Relaxed structures: amorphous Ta54Si24Zr12Hf10 oxide

A learned potential made each cell by melting and quenching, and DFT then relaxed it at 0 K.

A cell of the glass, with its volume free (Hf3O68Si7Ta16Zr4), relaxed in r2SCAN+rVV10:
98
Lattice="11.1638 0 0 0 11.1638 0 0 0 11.1638" pbc="T T T"
O 7.199 1.033 0.243
O 0.123 9.925 0.311
O 0.436 5.469 0.381
O 9.17 7.035 0.531
O 4.329 0.362 0.603
Ta 9.695 5.156 0.645
Ta 2.315 5.282 0.658
Ta 9.84 8.79 0.835
O 8.284 3.84 0.893
Si 10.757 2.243 1.272
O 3.763 4.213 1.475
O 8.507 9.783 1.613
O 1.04 1.636 1.664
O 2.812 9.791 1.664
O 9.49 1.402 1.759
Hf 7.682 2.175 1.802
O 10.747 3.734 2.01
O 5.772 9.441 2.092
O 2.223 6.25 2.228
Ta 4.792 11.023 2.296
O 10.596 8.123 2.47
O 9.416 5.63 2.594
O 6.512 0.594 2.873
O 3.657 1.58 2.958
O 6.108 3.474 3.001
Ta 4.081 3.49 3.186
Si 2.293 9.764 3.215
Ta 7.337 9.726 3.314
Ta 1.562 1.668 3.511
O 2.15 3.545 3.549
O 1.25 10.929 3.544
O 8.623 3.193 3.626
O 8.096 7.964 3.562
O 1.781 8.396 3.807
Ta 10.334 4.132 3.942
Ta 9.745 7.142 3.855
O 3.74 10.268 3.879
O 11.041 2.269 4.078
O 3.896 5.353 4.116
O 0.233 5.815 4.108
O 6.34 6.077 4.168
Hf 2.168 6.556 4.194
Ta 7.287 4.416 4.371
O 8.606 10.415 4.623
O 6.141 9.497 4.711
O 8.937 5.413 4.899
Si 4.96 6.27 4.989
O 4.069 7.619 5.017
O 4.378 3.07 5.124
O 10.261 8.317 5.332
O 1.956 1.514 5.524
Zr 4.452 9.597 5.81
O 6.82 3.637 5.903
O 10.895 3.878 5.881
O 10.423 0.493 6.051
Ta 9.676 9.957 6.132
O 1.443 6.727 6.234
O 4.291 0.548 6.406
O 2.509 9.566 6.389
O 5.206 5.78 6.483
Ta 3.406 2.414 6.557
O 2.268 4.03 6.592
Hf 0.345 2.002 6.702
Ta 0.725 5.163 7.174
O 8.452 9.586 7.534
O 5.607 9.841 7.455
O 10.19 6.018 7.63
Zr 1.692 8.406 7.604
Zr 5.864 4.388 7.699
O 11.059 9.616 7.691
O 4.916 2.495 7.855
Ta 5.241 0.371 8.131
O 2.178 1.944 8.066
O 7.705 4.839 8.108
O 0.215 3.559 8.303
O 3.481 7.678 8.293
O 11.086 1.019 8.466
Si 8.861 5.85 8.586
O 1.774 5.827 8.656
O 6.954 0.856 8.834
O 8.056 7.275 8.765
O 4.475 5.174 8.931
Si 8.338 8.838 9
Si 3.329 6.285 9.083
O 3.989 11.013 9.344
O 1.638 9.405 9.473
Ta 11.037 10.535 9.497
Ta 1.089 2.495 9.659
O 9.785 8.874 9.819
O 9.414 5.204 9.942
O 9.337 0.194 10.038
O 7.349 9.73 9.953
Si 7.722 0.201 10.136
O 1.376 0.669 10.394
O 2.192 3.64 10.589
O 3.15 6.533 10.71
O 10.735 2.67 10.871
Zr 2.724 10.484 10.878

A cell of the glass, with its volume free (Hf3O68Si8Ta16Zr3), relaxed in r2SCAN+rVV10:
98
Lattice="10.9517 0 0 0 10.9517 0 0 0 10.9517" pbc="T T T"
O 10.579 2.471 0.012
O 10.252 6.601 0.043
Ta 3.384 5.686 0.204
Zr 5.531 8.05 0.234
O 2.059 0.767 0.531
O 5.484 5.916 0.63
O 6.194 10.064 0.654
O 3.582 7.598 1.032
O 1.09 8.632 0.972
Ta 1.207 2.807 1.186
Ta 3.925 0.998 1.42
O 6.306 3.428 1.766
O 0.577 4.405 1.787
O 3.132 2.561 1.937
O 3.962 10.044 1.946
O 3.635 5.071 1.989
Hf 10.883 6.367 2.05
O 9.789 8.022 2.243
Ta 5.584 4.972 2.32
O 5.791 8.113 2.294
Ta 2.51 8.549 2.359
O 7.862 9.86 2.517
O 5.487 0.966 2.668
Ta 5.995 9.891 2.732
O 0.907 1.818 2.784
O 1.576 7.011 2.927
O 1.598 10.131 3.001
O 8.657 3.1 3.054
O 7.126 5.805 3.164
Si 9.032 8.997 3.228
O 9.9 5.628 3.601
Zr 6.861 2.424 3.659
O 9.986 10.118 3.909
O 3.615 8.362 3.954
O 5.296 3.832 4.086
Si 0.598 10.236 4.247
O 7.608 0.705 4.386
Si 1.195 2.092 4.364
O 8.328 8.059 4.375
Ta 9.379 4.078 4.499
Si 7.499 6.682 4.502
O 0.061 3.194 4.641
O 5.856 9.752 4.663
O 2.591 2.737 4.859
O 6.024 7.064 5.038
O 0.918 0.643 5.085
O 3.541 5.757 5.061
O 0.921 8.854 5.07
O 7.73 3.249 5.416
Ta 4.239 7.402 5.4
Si 6.754 10.862 5.47
O 8.213 5.718 5.6
Hf 4.019 3.85 5.674
O 5.641 1.049 5.93
O 9.833 4.049 6.518
O 0.475 6.246 6.641
O 2.907 8.343 6.606
Ta 0.935 8.059 6.749
O 7.599 10.164 6.655
O 5.775 4.447 6.843
Hf 7.838 4.374 7.192
O 10.376 9.107 7.161
Si 4.79 0.983 7.323
O 3.896 2.335 7.31
O 3.389 4.833 7.449
O 4.921 7.332 7.36
O 4.053 10.482 7.409
Si 10.757 4.976 7.461
Ta 8.636 9.26 8.009
O 7.783 7.674 8.153
O 0.887 4.123 8.252
Ta 5.038 5.603 8.288
O 9.519 5.576 8.335
O 5.92 1.037 8.476
Ta 3.822 8.876 8.461
O 8.498 2.995 8.634
O 1.667 8.096 8.594
Zr 2.606 3.313 8.817
O 6.913 5.455 8.813
O 1.964 1.385 9.018
O 5.473 9.319 9.357
O 8.09 10.429 9.382
O 9.72 8.223 9.453
O 4.238 7.057 9.641
O 4.284 4.53 9.727
Ta 8.586 6.552 9.843
O 3.001 9.934 9.813
O 0.483 10.106 9.868
Si 1.786 0.105 9.998
Ta 6.493 0.276 10.124
Ta 0.561 8.102 10.254
Ta 8.824 2.973 10.435
O 1.743 6.465 10.62
O 4.81 1.246 10.78
O 2.281 3.818 10.787
O 8.503 4.745 10.84
O 7.562 1.647 10.941
O 7.431 7.496 10.9

A cell of the glass, with its volume free (Hf3O68Si7Ta16Zr4), relaxed in r2SCAN+rVV10:
98
Lattice="11.1307 0 0 0 11.1307 0 0 0 11.1307" pbc="T T T"
O 8.07 9.265 0.082
O 10.318 10.7 0.223
O 6.679 7.001 0.292
Ta 5.12 5.935 0.388
O 0.984 7.562 0.446
O 9.307 6.921 0.465
Ta 0.688 0.984 0.78
O 3.452 9.27 0.847
O 5.114 2.066 1.024
O 1.999 2.331 0.959
Ta 11.036 6.403 1.139
Si 9.071 10.063 1.06
O 10.228 2.118 1.284
O 7.645 3.243 1.536
O 4.41 4.453 1.491
O 8.264 0.203 1.718
O 4.584 6.946 1.898
O 9.645 9.086 2.159
Ta 8.72 1.889 2.35
Hf 2.594 3.656 2.303
O 1.378 5.25 2.292
Ta 5.885 3.243 2.378
Ta 3.931 8.62 2.515
O 0.689 0.48 2.59
O 10.884 6.872 3.125
O 5.552 9.293 3.099
O 6.461 4.809 3.429
O 4.193 2.944 3.454
O 2.938 10.012 3.521
O 6.862 1.992 3.563
O 8.27 6.842 3.627
O 2.554 7.562 3.584
O 1.414 2.723 3.68
O 9.934 1.814 3.824
Si 0.413 1.452 3.899
Ta 9.508 8.331 3.958
O 0.139 9.419 4.096
Ta 1.186 5.978 4.228
Si 7.019 6.059 4.333
O 8.079 9.554 4.309
O 5.832 7.159 4.548
O 2.67 4.78 4.604
Ta 1.805 9.092 4.688
Ta 6.358 8.986 4.931
O 3.297 1.3 5.239
O 11.01 5.085 5.24
O 0.734 0.763 5.297
Ta 3.529 3.121 5.325
O 1.295 7.344 5.624
Zr 6.919 2.093 5.722
O 8.594 3.031 5.678
O 9.921 8.05 5.739
O 4.923 9.852 5.687
O 7.571 5.645 5.831
O 5.235 3.318 5.901
O 7.083 0.228 6.3
O 2.184 9.87 6.415
Zr 9.431 4.603 6.472
O 7.086 8.219 6.574
Ta 2.099 0.69 6.743
O 3.75 7.701 7.047
O 2.592 2.75 7.163
Zr 11.09 7.491 7.355
O 9.517 6.333 7.606
Hf 4.249 9.615 7.586
O 3.618 0.36 7.82
O 6.946 2.316 7.811
Ta 7.316 6.739 7.752
O 0.728 0.672 7.977
O 10.49 3.768 7.967
O 3.7 4.786 8.113
O 7.648 4.765 8.183
Zr 7.118 0.246 8.33
O 1.553 6.548 8.313
O 5.63 6.618 8.428
Ta 3.396 6.634 8.502
Si 3.007 3.415 8.643
O 11.014 8.992 8.557
O 5.909 9.881 8.577
O 8.978 0.003 8.801
O 8.069 7.568 9.286
O 3.22 9.026 9.34
Hf 10.8 10.773 9.283
Ta 7.207 3.426 9.417
O 1.662 3.699 9.453
O 4.03 2.598 9.613
Ta 10.891 3.519 9.758
O 6.395 1.534 10.02
O 8.903 3.222 10.077
O 0.037 1.687 10.157
O 3.742 6.448 10.434
O 4.18 0.139 10.584
Si 4.865 1.584 10.614
O 6.092 4.449 10.564
Si 3.113 10.046 10.598
O 1.633 10.777 10.745
Si 8.052 7.667 10.89
O 11.005 4.846 11.099

A cell of the glass, with its volume free (Hf3O68Si7Ta16Zr4), relaxed in r2SCAN+rVV10:
98
Lattice="11.0869 0 0 0 11.0869 0 0 0 11.0869" pbc="T T T"
O 0.383 4.257 0.048
Zr 4.579 4.58 0.088
Si 10.617 5.641 0.199
O 0.976 8.987 0.562
Ta 10.913 10.432 0.844
O 4.972 2.627 0.876
O 8.212 3.731 0.954
O 7.442 7.059 1.124
O 7.409 0.86 1.181
O 2.913 6.812 1.198
O 5.605 9.44 1.31
Ta 6.745 2.642 1.688
O 6.047 4.76 1.769
O 10.144 5.845 1.797
O 9.366 9.484 1.762
O 1.846 2.262 1.885
O 3.459 4.46 2.072
O 10.461 3.021 2.264
Si 6.695 6.174 2.262
O 11.078 0.423 2.371
O 3.665 0.373 2.569
Hf 3.666 2.416 2.604
Ta 7.775 10.428 2.64
Si 0.505 1.937 2.667
O 5.344 7.016 2.713
Ta 9.174 4.24 2.798
O 2.842 8.873 2.847
Ta 4.503 9.863 2.814
Ta 3.706 6.028 3.062
Zr 9.373 7.698 3.069
O 5.641 2.216 3.257
O 7.856 2.981 3.314
O 7.952 5.871 3.251
O 0.219 8.341 3.342
O 7.656 8.707 3.387
O 6.076 10.889 3.473
O 8.491 0.359 3.926
O 2.153 6.64 3.91
Si 1.727 8.239 3.881
O 0.637 2.096 4.256
O 3.136 2.885 4.538
O 4.484 5.183 4.525
O 4.704 9.113 4.603
O 9.693 4.386 4.661
Zr 6.746 1.364 4.941
O 9.343 7.54 5.048
O 2.029 8.846 5.355
Ta 1.775 2.176 5.798
O 5.727 2.882 5.826
O 2.02 0.378 5.906
O 8.434 2.076 5.989
Ta 4.322 4.048 6.127
O 5.875 0.042 6.157
Ta 9.538 3.46 6.329
Si 10.151 7.894 6.371
Ta 5.1 9.363 6.376
O 10.776 9.421 6.369
O 2.74 5.46 6.523
O 0.177 6.723 6.573
O 0.177 2.835 6.715
O 6.844 8.644 6.713
Ta 1.438 9.836 6.938
O 3.065 2.897 7.044
O 4.309 7.694 6.981
O 5.233 5.022 7.449
O 3.702 10.203 7.581
Ta 1.699 6.373 7.675
O 8.766 4.272 7.818
O 9.304 7.925 7.773
O 1.572 8.37 8.114
O 8.044 10.662 8.295
O 1.021 0.009 8.354
Ta 7.728 8.696 8.387
Zr 5.034 6.68 8.507
O 0.961 4.951 8.654
O 5.536 8.923 9.012
O 7.032 7.008 9.124
O 2.961 6.702 9.247
O 0.995 2.46 9.338
Ta 4.295 10.493 9.412
O 3.161 0.913 9.592
Si 1.532 0.969 9.554
O 8.123 2.16 9.723
Hf 8.069 4.179 9.747
Si 1.355 3.929 9.872
O 5.878 0.261 9.984
Ta 7.86 0.339 10.002
O 6.136 4.32 9.973
O 2.915 4.084 10.255
O 7.76 9.275 10.337
O 9.306 5.576 10.375
O 3.402 9.277 10.544
O 4.982 6.604 10.708
O 0.553 6.758 10.701
O 9.602 11.058 10.714
Ta 2.214 7.697 10.87
O 1.05 0.437 10.982
Hf 6.271 8.11 11.03

A cell of the glass, with its volume free (Hf3O71Si7Ta18Zr3), relaxed in r2SCAN+rVV10:
102
Lattice="11.1439 0 0 0 11.1439 0 0 0 11.1439" pbc="T T T"
O 1.873 9.479 0.118
O 7.614 7.897 0.247
O 10.763 4.473 0.346
Ta 6.53 2.847 0.357
O 5.668 9.731 0.49
Si 2.523 1.532 0.64
O 7.599 4.318 0.672
Ta 0.626 5.948 0.973
O 10.83 10.378 0.991
Hf 8.364 6.112 1.169
O 3.52 2.617 1.275
O 10.185 6.932 1.256
O 2.122 4.889 1.495
Ta 6.62 8.777 1.839
O 1.749 0.718 1.885
O 6.373 1.862 1.9
Ta 1.281 9.785 1.869
O 3.335 9.807 1.875
Si 3.272 3.947 2.165
O 4.631 4.796 2.178
O 6.733 6.823 2.211
O 1.386 7.732 2.297
O 8.312 9.184 2.627
O 4.978 8.25 2.81
O 8.742 5.454 3.118
O 6.049 10.381 3.106
O 0.557 5.612 3.445
O 2.708 3.295 3.536
Hf 5.097 6.273 3.463
O 10.75 9.636 3.564
Ta 4.173 9.924 3.619
O 8.841 0.467 3.658
O 0.241 2.716 3.73
Si 1.608 6.935 3.745
Si 9.152 10.006 3.741
O 4.141 0.693 3.811
Zr 6.344 1.261 3.849
O 3.122 6.465 3.944
O 2.042 10.232 3.868
Zr 2.022 1.436 3.974
O 7.945 2.761 4.231
Si 0.331 4.24 4.342
O 6.249 4.837 4.262
Ta 8.016 4.641 4.613
Zr 9.725 1.861 4.931
O 1.067 7.855 4.964
O 5.301 2.521 5.082
O 10.032 4.108 5.147
O 0.148 0.501 5.158
O 5.983 7.137 5.21
O 4.114 9.138 5.315
O 8.798 9.585 5.304
Ta 0.643 9.732 5.391
O 6.838 0.248 5.543
O 1.359 4.425 5.585
O 2.539 1.756 5.832
Ta 4.281 1.933 6.496
O 7.927 5.326 6.472
O 2.14 10.187 6.503
Ta 7.533 10.13 6.744
O 8.905 2.045 6.756
O 4.519 0.152 6.956
Ta 5.866 6.991 7.015
O 5.997 9.088 7.105
O 10.999 9.295 7.06
O 5.221 5.248 7.187
Ta 3.762 9.569 7.235
Ta 0.747 4.745 7.347
O 5.944 2.362 7.723
O 10.283 5.626 7.67
O 4.122 7.594 7.736
O 3.552 3.156 7.829
O 1.967 5.904 7.97
O 8.515 8.966 7.979
O 7.678 0.252 8.153
Ta 7.747 2.138 8.33
O 0.678 3.284 8.443
Ta 8.494 5.271 8.381
O 7.253 6.913 8.416
O 1.915 8.586 8.557
Si 0.366 9.125 8.608
Ta 4.939 4.065 8.71
O 9.211 3.472 8.949
O 6.958 4.176 8.868
O 4.119 9.948 9.096
Ta 2.889 6.996 9.384
O 10.553 8.046 9.383
O 0.151 10.519 9.417
O 4.024 5.485 9.558
Ta 8.675 8.193 9.668
O 8.888 6.162 10.057
O 7.415 1.814 10.247
Hf 10.891 2.934 10.202
O 5.033 3.227 10.447
O 8.928 9.917 10.458
O 9.966 1.259 10.608
O 1.407 6.566 10.551
O 3.86 7.846 10.73
Si 10.262 10.823 10.667
O 1.43 2.245 10.878
O 3.485 0.532 10.984
Ta 3.864 9.802 10.965

A cell of the glass, with its volume free (Hf3O68Si7Ta16Zr4), relaxed in r2SCAN+rVV10:
98
Lattice="11.1035 0 0 0 11.1035 0 0 0 11.1035" pbc="T T T"
O 6 0.008 0.029
Ta 4.26 0.749 0.09
O 3.541 10.086 0.295
O 1.852 8.263 0.418
Si 7.512 10.712 0.414
O 10.936 1.15 0.581
Zr 1.314 10.33 0.614
O 10.556 9.405 0.676
O 4.046 6.999 0.763
Ta 1.787 6.403 0.888
O 8.08 0.949 1.14
O 0.04 5.981 1.187
O 9.421 3.498 1.342
O 7.452 9.459 1.444
O 4.443 1.775 1.645
O 1.825 3.228 1.795
Ta 3.784 3.573 1.849
Ta 9.68 1.59 1.89
Ta 7.932 7.677 1.934
O 8.668 5.808 2.043
O 5.204 4.708 2.22
O 2.669 5.577 2.377
O 1.774 11.056 2.484
Hf 4.557 6.602 2.704
O 6.46 7.295 2.882
O 9.809 0.002 3.057
O 9.239 8.361 3.129
Ta 9.301 4.339 3.17
O 10.531 2.614 3.339
O 3.875 8.384 3.442
O 8.045 2.845 3.555
Hf 1.277 3.537 3.679
O 10.957 4.996 3.659
O 3.394 3.376 3.831
Si 9.884 9.667 3.819
O 0.371 9.415 4.034
Ta 1.491 10.933 4.326
O 4.379 5.953 4.572
O 1.242 1.695 4.815
Si 4.155 9.044 4.853
O 5.595 9.78 4.986
O 8.577 4.765 5.075
O 3.064 10.28 5.06
O 6.689 1.017 5.281
O 5.86 3.76 5.308
O 1.907 4.778 5.349
O 9.213 9.781 5.302
Ta 7.499 2.707 5.426
Ta 4.081 4.365 5.44
O 9.2 1.895 5.927
O 10.679 6.055 6.147
O 8.38 7.286 6.078
Si 6.097 10.858 6.077
Si 9.086 5.803 6.247
O 4.048 8.067 6.162
O 0.55 10.832 6.233
O 3.6 2.677 6.481
Si 0.821 5.083 6.543
Zr 10.972 1.729 6.619
O 1.447 8.252 6.743
O 0.235 3.635 6.899
Ta 8.646 8.949 6.901
O 7.19 10.115 7.032
O 4.94 0.273 7.073
O 3.888 5.371 7.118
O 7.306 3.058 7.352
Ta 2.982 7.191 7.457
O 8.663 5.263 7.687
O 1.579 5.837 7.776
Ta 1.178 9.795 7.771
O 2.338 0.275 7.931
Ta 3.725 1.488 7.86
O 10.258 9.335 7.906
O 11.011 1.369 8.593
Ta 7.13 4.478 8.63
O 2.823 8.831 8.66
O 6.541 6.313 8.85
O 8.221 8.276 8.765
O 2.461 3.035 8.859
O 5.237 4.044 8.89
O 3.809 6.646 9.167
Ta 3.487 4.63 9.319
O 4.63 1.527 9.527
Si 7.037 7.59 9.678
O 0.635 9.892 9.669
O 5.801 8.57 9.984
Ta 9.97 8.987 10.026
Zr 0.778 2.313 10.055
O 10.217 7.149 10.104
O 10.851 3.966 10.212
O 7.992 4.263 10.215
O 8.496 10.263 10.31
Hf 3.899 8.32 10.438
O 2.032 5.44 10.454
O 2.272 0.999 10.86
Zr 9.652 5.26 11.046
O 3.878 3.913 11.051
O 7.786 7.181 11.102
